Relaxed structures from a DFT study of InCl3 adsorbed on Ru(0001), with a quarter layer of O in hcp hollows (2×2)

They can include metastable forms and reference structures, such as a clean host or a free molecule. Learned potentials proposed many of the starting structures, and made any amorphous part.

A slab (Cl3InO4Ru64), relaxed in r2SCAN+rVV10 with the first 32 atoms held:
72
Lattice="10.788 0 0 -5.394 9.3427 0 0 0 28" pbc="T T F"
Ru 0 1.557 5
Ru 2.697 1.557 5
Ru 5.394 1.557 5
Ru 8.091 1.557 5
Ru -1.349 3.893 5
Ru 1.349 3.893 5
Ru 4.045 3.893 5
Ru 6.743 3.893 5
Ru -2.697 6.229 5
Ru 0 6.229 5
Ru 2.697 6.229 5
Ru 5.394 6.229 5
Ru -4.045 8.564 5
Ru -1.349 8.564 5
Ru 1.349 8.564 5
Ru 4.045 8.564 5
Ru 1.349 0.779 7.126
Ru 4.045 0.779 7.126
Ru 6.743 0.779 7.126
Ru 9.44 0.779 7.126
Ru 0 3.114 7.126
Ru 2.697 3.114 7.126
Ru 5.394 3.114 7.126
Ru 8.091 3.114 7.126
Ru -1.349 5.45 7.126
Ru 1.349 5.45 7.126
Ru 4.045 5.45 7.126
Ru 6.743 5.45 7.126
Ru -2.697 7.786 7.126
Ru 0 7.786 7.126
Ru 2.697 7.786 7.126
Ru 5.394 7.786 7.126
Ru 0.003 1.556 9.21
Ru 5.401 1.556 9.21
Ru -2.692 6.224 9.209
Ru 2.701 6.226 9.221
Ru 2.7 1.536 9.27
Ru 8.095 1.535 9.278
Ru -1.327 3.901 9.278
Ru 1.332 3.904 9.273
Ru 4.066 3.901 9.274
Ru 6.725 3.903 9.274
Ru 0.004 6.206 9.274
Ru 5.397 6.207 9.274
Ru -4.026 8.573 9.27
Ru -1.365 8.574 9.267
Ru 1.371 8.572 9.275
Ru 4.028 8.573 9.273
Ru 1.425 0.735 11.34
Ru 3.978 0.74 11.336
Ru 2.699 3.113 11.311
Ru 8.092 3.114 11.281
Ru 5.406 3.206 11.35
Ru 6.67 5.394 11.35
Ru 0 7.786 11.311
Ru 5.397 7.785 11.311
Ru -2.697 7.864 11.335
Ru 6.836 0.74 11.353
Ru 9.355 0.743 11.351
Ru -0.012 3.206 11.351
Ru -1.268 5.389 11.353
Ru 1.263 5.4 11.354
Ru 4.138 5.397 11.355
Ru 2.698 7.885 11.354
O 2.703 6.225 12.441
O -0.001 1.558 12.47
O 5.407 1.559 12.47
O -2.692 6.217 12.471
Cl 2.703 3.117 13.649
Cl 0.012 7.779 13.651
Cl 5.392 7.776 13.651
In -2.685 9.319 14.113

A slab (Cl3InO4Ru64), relaxed in r2SCAN+rVV10 with the first 32 atoms held:
72
Lattice="10.788 0 0 -5.394 9.3427 0 0 0 28" pbc="T T F"
Ru 0 1.557 5
Ru 2.697 1.557 5
Ru 5.394 1.557 5
Ru 8.091 1.557 5
Ru -1.349 3.893 5
Ru 1.349 3.893 5
Ru 4.045 3.893 5
Ru 6.743 3.893 5
Ru -2.697 6.229 5
Ru 0 6.229 5
Ru 2.697 6.229 5
Ru 5.394 6.229 5
Ru -4.045 8.564 5
Ru -1.349 8.564 5
Ru 1.349 8.564 5
Ru 4.045 8.564 5
Ru 1.349 0.779 7.126
Ru 4.045 0.779 7.126
Ru 6.743 0.779 7.126
Ru 9.44 0.779 7.126
Ru 0 3.114 7.126
Ru 2.697 3.114 7.126
Ru 5.394 3.114 7.126
Ru 8.091 3.114 7.126
Ru -1.349 5.45 7.126
Ru 1.349 5.45 7.126
Ru 4.045 5.45 7.126
Ru 6.743 5.45 7.126
Ru -2.697 7.786 7.126
Ru 0 7.786 7.126
Ru 2.697 7.786 7.126
Ru 5.394 7.786 7.126
Ru 0.005 1.555 9.221
Ru 5.399 1.552 9.21
Ru -2.69 6.227 9.21
Ru 2.7 6.227 9.21
Ru 2.7 1.536 9.274
Ru 8.096 1.534 9.275
Ru -1.326 3.901 9.275
Ru 1.331 3.901 9.273
Ru 4.065 3.901 9.27
Ru 6.726 3.902 9.267
Ru 0.004 6.206 9.277
Ru 5.397 6.208 9.27
Ru -4.025 8.573 9.274
Ru -1.366 8.574 9.274
Ru 1.37 8.573 9.278
Ru 4.03 8.576 9.273
Ru 3.973 0.722 11.35
Ru 2.7 3.113 11.311
Ru 8.091 3.114 11.311
Ru 5.394 3.192 11.335
Ru 4.122 5.406 11.341
Ru 6.676 5.411 11.335
Ru 0.001 7.785 11.28
Ru 5.396 7.784 11.311
Ru -2.685 7.877 11.35
Ru 1.44 0.726 11.356
Ru 6.823 0.718 11.353
Ru 9.354 0.729 11.354
Ru 0.001 3.213 11.354
Ru -1.255 5.411 11.353
Ru 1.263 5.415 11.35
Ru 2.685 7.877 11.35
O 0.006 1.554 12.443
O 5.399 1.544 12.47
O -2.683 6.231 12.47
O 2.694 6.23 12.47
Cl 2.701 3.11 13.65
Cl 8.096 3.111 13.65
Cl 5.4 7.785 13.65
In 5.416 4.659 14.111

A slab (Cl3InO4Ru64), relaxed in rev-vdW-DF2 with the first 32 atoms held:
72
Lattice="10.8452 0 0 -5.4226 9.3922 0 0 0 28.1484" pbc="T T F"
Ru 0 1.565 5.027
Ru 2.711 1.565 5.027
Ru 5.423 1.565 5.027
Ru 8.134 1.565 5.027
Ru -1.356 3.914 5.027
Ru 1.356 3.914 5.027
Ru 4.066 3.914 5.027
Ru 6.779 3.914 5.027
Ru -2.711 6.262 5.027
Ru 0 6.262 5.027
Ru 2.711 6.262 5.027
Ru 5.423 6.262 5.027
Ru -4.066 8.609 5.027
Ru -1.356 8.609 5.027
Ru 1.356 8.609 5.027
Ru 4.066 8.609 5.027
Ru 1.356 0.783 7.164
Ru 4.066 0.783 7.164
Ru 6.779 0.783 7.164
Ru 9.49 0.783 7.164
Ru 0 3.131 7.164
Ru 2.711 3.131 7.164
Ru 5.423 3.131 7.164
Ru 8.134 3.131 7.164
Ru -1.356 5.479 7.164
Ru 1.356 5.479 7.164
Ru 4.066 5.479 7.164
Ru 6.779 5.479 7.164
Ru -2.711 7.827 7.164
Ru 0 7.827 7.164
Ru 2.711 7.827 7.164
Ru 5.423 7.827 7.164
Ru 2.713 1.547 9.32
Ru 8.14 1.546 9.32
Ru 0.005 1.563 9.268
Ru 5.427 1.556 9.257
Ru -1.334 3.921 9.327
Ru 1.339 3.921 9.326
Ru 4.08 3.922 9.31
Ru 6.768 3.925 9.308
Ru 0.003 6.238 9.327
Ru 5.427 6.238 9.317
Ru -2.706 6.26 9.265
Ru 2.716 6.26 9.265
Ru -4.043 8.623 9.319
Ru -1.375 8.619 9.316
Ru 1.38 8.617 9.319
Ru 4.048 8.627 9.316
Ru 0.001 7.829 11.335
Ru 5.424 7.833 11.335
Ru 1.434 0.725 11.418
Ru 3.992 0.724 11.409
Ru 6.861 0.72 11.412
Ru 9.419 0.73 11.417
Ru 2.718 3.129 11.383
Ru 8.129 3.129 11.382
Ru 0 3.219 11.419
Ru 5.423 3.165 11.37
Ru -1.264 5.441 11.418
Ru 1.272 5.445 11.415
Ru 4.129 5.471 11.408
Ru 6.724 5.477 11.409
Ru -2.715 7.916 11.415
Ru 2.715 7.918 11.415
O 5.429 1.5 12.548
O 0.005 1.559 12.542
O -2.674 6.281 12.557
O 2.686 6.283 12.556
Cl 2.838 3.156 13.756
Cl 8.009 3.151 13.758
In 5.435 4.418 13.785
Cl 5.424 5.071 16.011

A slab (Cl3InO4Ru64), relaxed in vdW-DF2 with the first 32 atoms held:
72
Lattice="11.1785 0 0 -5.5893 9.6809 0 0 0 29.0136" pbc="T T F"
Ru 0 1.613 5.181
Ru 2.795 1.613 5.181
Ru 5.589 1.613 5.181
Ru 8.384 1.613 5.181
Ru -1.398 4.034 5.181
Ru 1.398 4.034 5.181
Ru 4.191 4.034 5.181
Ru 6.987 4.034 5.181
Ru -2.795 6.455 5.181
Ru 0 6.455 5.181
Ru 2.795 6.455 5.181
Ru 5.589 6.455 5.181
Ru -4.191 8.874 5.181
Ru -1.398 8.874 5.181
Ru 1.398 8.874 5.181
Ru 4.191 8.874 5.181
Ru 1.398 0.807 7.384
Ru 4.191 0.807 7.384
Ru 6.987 0.807 7.384
Ru 9.782 0.807 7.384
Ru 0 3.227 7.384
Ru 2.795 3.227 7.384
Ru 5.589 3.227 7.384
Ru 8.384 3.227 7.384
Ru -1.398 5.647 7.384
Ru 1.398 5.647 7.384
Ru 4.191 5.647 7.384
Ru 6.987 5.647 7.384
Ru -2.795 8.068 7.384
Ru 0 8.068 7.384
Ru 2.795 8.068 7.384
Ru 5.589 8.068 7.384
Ru 0.005 1.612 9.543
Ru 5.593 1.609 9.541
Ru -2.792 6.452 9.544
Ru 2.801 6.452 9.545
Ru 2.795 1.595 9.612
Ru 8.392 1.593 9.612
Ru -1.374 4.041 9.62
Ru 1.378 4.042 9.617
Ru 4.207 4.041 9.602
Ru 6.974 4.045 9.599
Ru 0.003 6.426 9.615
Ru 5.594 6.427 9.601
Ru -4.163 8.892 9.606
Ru -1.421 8.886 9.601
Ru 1.425 8.883 9.606
Ru 4.168 8.896 9.603
Ru 2.796 3.224 11.733
Ru 8.383 3.225 11.732
Ru 5.59 3.284 11.732
Ru 0.001 8.071 11.672
Ru 5.59 8.075 11.671
Ru 1.489 0.738 11.771
Ru 4.102 0.735 11.759
Ru 7.085 0.731 11.761
Ru 9.698 0.743 11.769
Ru 0.001 3.333 11.774
Ru -1.291 5.604 11.771
Ru 1.3 5.609 11.768
Ru 4.267 5.639 11.754
Ru 6.92 5.646 11.756
Ru -2.798 8.174 11.767
Ru 2.798 8.175 11.767
O 5.596 1.538 12.877
O 0.006 1.605 12.876
O -2.759 6.477 12.894
O 2.773 6.478 12.893
Cl 2.89 3.235 14.189
Cl 8.289 3.231 14.189
In 5.598 4.501 14.266
Cl 5.591 5.209 16.537

A slab (Cl3InO4Ru64), relaxed in rev-vdW-DF2 with the first 32 atoms held:
72
Lattice="10.8452 0 0 -5.4226 9.3922 0 0 0 28.1484" pbc="T T F"
Ru 0 1.565 5.027
Ru 2.711 1.565 5.027
Ru 5.423 1.565 5.027
Ru 8.134 1.565 5.027
Ru -1.356 3.914 5.027
Ru 1.356 3.914 5.027
Ru 4.066 3.914 5.027
Ru 6.779 3.914 5.027
Ru -2.711 6.262 5.027
Ru 0 6.262 5.027
Ru 2.711 6.262 5.027
Ru 5.423 6.262 5.027
Ru -4.066 8.609 5.027
Ru -1.356 8.609 5.027
Ru 1.356 8.609 5.027
Ru 4.066 8.609 5.027
Ru 1.356 0.783 7.164
Ru 4.066 0.783 7.164
Ru 6.779 0.783 7.164
Ru 9.49 0.783 7.164
Ru 0 3.131 7.164
Ru 2.711 3.131 7.164
Ru 5.423 3.131 7.164
Ru 8.134 3.131 7.164
Ru -1.356 5.479 7.164
Ru 1.356 5.479 7.164
Ru 4.066 5.479 7.164
Ru 6.779 5.479 7.164
Ru -2.711 7.827 7.164
Ru 0 7.827 7.164
Ru 2.711 7.827 7.164
Ru 5.423 7.827 7.164
Ru 2.714 1.545 9.321
Ru 8.138 1.544 9.322
Ru 0.005 1.563 9.27
Ru 5.427 1.56 9.259
Ru -1.335 3.921 9.322
Ru 1.339 3.921 9.32
Ru 4.085 3.921 9.318
Ru 6.763 3.923 9.315
Ru 0.003 6.24 9.324
Ru 5.425 6.242 9.318
Ru -2.705 6.26 9.259
Ru 2.714 6.26 9.26
Ru -4.048 8.618 9.321
Ru -1.372 8.619 9.32
Ru 1.376 8.618 9.324
Ru 4.052 8.62 9.32
Ru 0.001 7.826 11.34
Ru 1.446 0.73 11.415
Ru 3.997 0.727 11.409
Ru 6.857 0.722 11.413
Ru 9.406 0.734 11.412
Ru 2.714 3.13 11.376
Ru 8.134 3.131 11.375
Ru 0 3.228 11.412
Ru 5.422 3.207 11.395
Ru -1.264 5.442 11.413
Ru 1.272 5.446 11.409
Ru 4.142 5.436 11.401
Ru 6.713 5.441 11.395
Ru 5.425 7.825 11.376
Ru -2.698 7.916 11.409
Ru 2.698 7.915 11.41
O 0.006 1.562 12.51
O 5.428 1.552 12.54
O -2.696 6.264 12.54
O 2.708 6.264 12.539
Cl 2.705 3.119 13.717
Cl 8.156 3.118 13.718
Cl 5.429 7.839 13.717
In 5.451 4.68 14.214

A slab (Cl3InO4Ru64), relaxed in vdW-DF2 with the first 32 atoms held:
72
Lattice="11.1785 0 0 -5.5893 9.6809 0 0 0 29.0136" pbc="T T F"
Ru 0 1.613 5.181
Ru 2.795 1.613 5.181
Ru 5.589 1.613 5.181
Ru 8.384 1.613 5.181
Ru -1.398 4.034 5.181
Ru 1.398 4.034 5.181
Ru 4.191 4.034 5.181
Ru 6.987 4.034 5.181
Ru -2.795 6.455 5.181
Ru 0 6.455 5.181
Ru 2.795 6.455 5.181
Ru 5.589 6.455 5.181
Ru -4.191 8.874 5.181
Ru -1.398 8.874 5.181
Ru 1.398 8.874 5.181
Ru 4.191 8.874 5.181
Ru 1.398 0.807 7.384
Ru 4.191 0.807 7.384
Ru 6.987 0.807 7.384
Ru 9.782 0.807 7.384
Ru 0 3.227 7.384
Ru 2.795 3.227 7.384
Ru 5.589 3.227 7.384
Ru 8.384 3.227 7.384
Ru -1.398 5.647 7.384
Ru 1.398 5.647 7.384
Ru 4.191 5.647 7.384
Ru 6.987 5.647 7.384
Ru -2.795 8.068 7.384
Ru 0 8.068 7.384
Ru 2.795 8.068 7.384
Ru 5.589 8.068 7.384
Ru 0.004 1.611 9.544
Ru 5.593 1.607 9.532
Ru -2.787 6.454 9.532
Ru 2.795 6.454 9.532
Ru 2.796 1.594 9.615
Ru 8.388 1.593 9.615
Ru -1.377 4.04 9.615
Ru 1.38 4.041 9.612
Ru 4.208 4.04 9.614
Ru 6.972 4.042 9.61
Ru 0.003 6.428 9.612
Ru 5.592 6.437 9.614
Ru -4.174 8.883 9.615
Ru -1.418 8.886 9.608
Ru 1.422 8.885 9.612
Ru 4.177 8.886 9.612
Ru 2.798 3.227 11.732
Ru 8.384 3.227 11.731
Ru 5.59 3.323 11.745
Ru 6.904 5.599 11.745
Ru 0.002 8.067 11.679
Ru 5.591 8.065 11.732
Ru 1.504 0.745 11.766
Ru 4.111 0.741 11.759
Ru 7.078 0.736 11.763
Ru 9.684 0.75 11.762
Ru 0.001 3.341 11.762
Ru -1.29 5.604 11.763
Ru 1.3 5.61 11.76
Ru 4.285 5.594 11.75
Ru -2.778 8.171 11.759
Ru 2.779 8.171 11.76
O 0.007 1.61 12.843
O 5.596 1.601 12.871
O -2.781 6.455 12.871
O 2.794 6.454 12.872
Cl 2.834 3.245 14.161
Cl 8.352 3.245 14.163
Cl 5.594 8.025 14.161
In 5.607 4.83 14.892
